Relaxed surfaces of InBiF8 (C2/m)

Miller indices refer to the conventional cell with roughly a = 7.9 Å, b = 7.5 Å, c = 11.4 Å, beta = 89.0°. A slab's termination, or an adsorbate's site, needn't be the most stable one. Unless it was free, the lattice is the bulk crystal's, which may come from another functional.

A (001) slab (2 Bi, 16 F and 2 In atoms), relaxed in r2SCAN+rVV10 with the first 6 atoms held:
20
Lattice="5.5802 0 0 0.1524 5.5781 0 0 0 23.9855" pbc="T T F"
F 3.973 3.866 11.481
In 2.79 0 11.993
F 4.54 1.069 11.993
In 0.076 2.789 11.993
F 1.193 4.509 11.993
F 1.76 1.712 12.504
F 5.281 1.806 7.321
F 1.95 5.23 7.321
F 2.468 2.402 8.033
Bi 1.102 1.072 8.482
F 5.598 5.447 9.45
F 2.49 0.479 9.976
F 0.547 2.476 9.976
F 5.185 3.102 14.009
F 3.243 5.099 14.009
F 0.135 0.131 14.535
Bi 4.631 4.506 15.503
F 3.264 3.176 15.953
F 3.783 0.348 16.664
F 0.451 3.772 16.664

A (001) slab (4 Bi, 32 F and 4 In atoms), relaxed in r2SCAN+rVV10 with the first 26 atoms held:
40
Lattice="5.5802 0 0 0.1524 5.5781 0 0 0 35.5474" pbc="T T F"
F 3.973 3.866 11.481
In 2.79 0 11.993
F 4.54 1.069 11.993
In 0.076 2.789 11.993
F 1.193 4.509 11.993
F 1.76 1.712 12.504
F 5.178 3.103 14.006
F 3.243 5.091 14.006
F 0.053 0.051 14.798
Bi 4.488 4.367 15.552
F 3.1 3.016 15.751
F 3.548 0.1 16.755
F 0.197 3.544 16.755
F 5.109 1.619 18.792
F 1.758 5.063 18.792
F 2.206 2.147 19.796
Bi 0.818 0.796 19.996
F 5.253 5.112 20.75
F 2.063 0.072 21.542
F 0.128 2.06 21.542
F 3.546 3.451 23.043
F 4.113 0.654 23.555
In 5.23 2.374 23.555
F 0.766 4.094 23.555
In 2.516 5.163 23.555
F 1.333 1.297 24.066
F 5.281 1.806 7.321
F 1.95 5.23 7.321
F 2.468 2.402 8.033
Bi 1.102 1.072 8.482
F 5.598 5.447 9.45
F 2.49 0.479 9.976
F 0.547 2.476 9.976
F 4.759 2.687 25.571
F 2.816 4.684 25.571
F 5.441 5.294 26.097
Bi 4.204 4.091 27.065
F 2.838 2.761 27.515
F 5.605 3.357 28.226
F 3.509 5.511 28.226
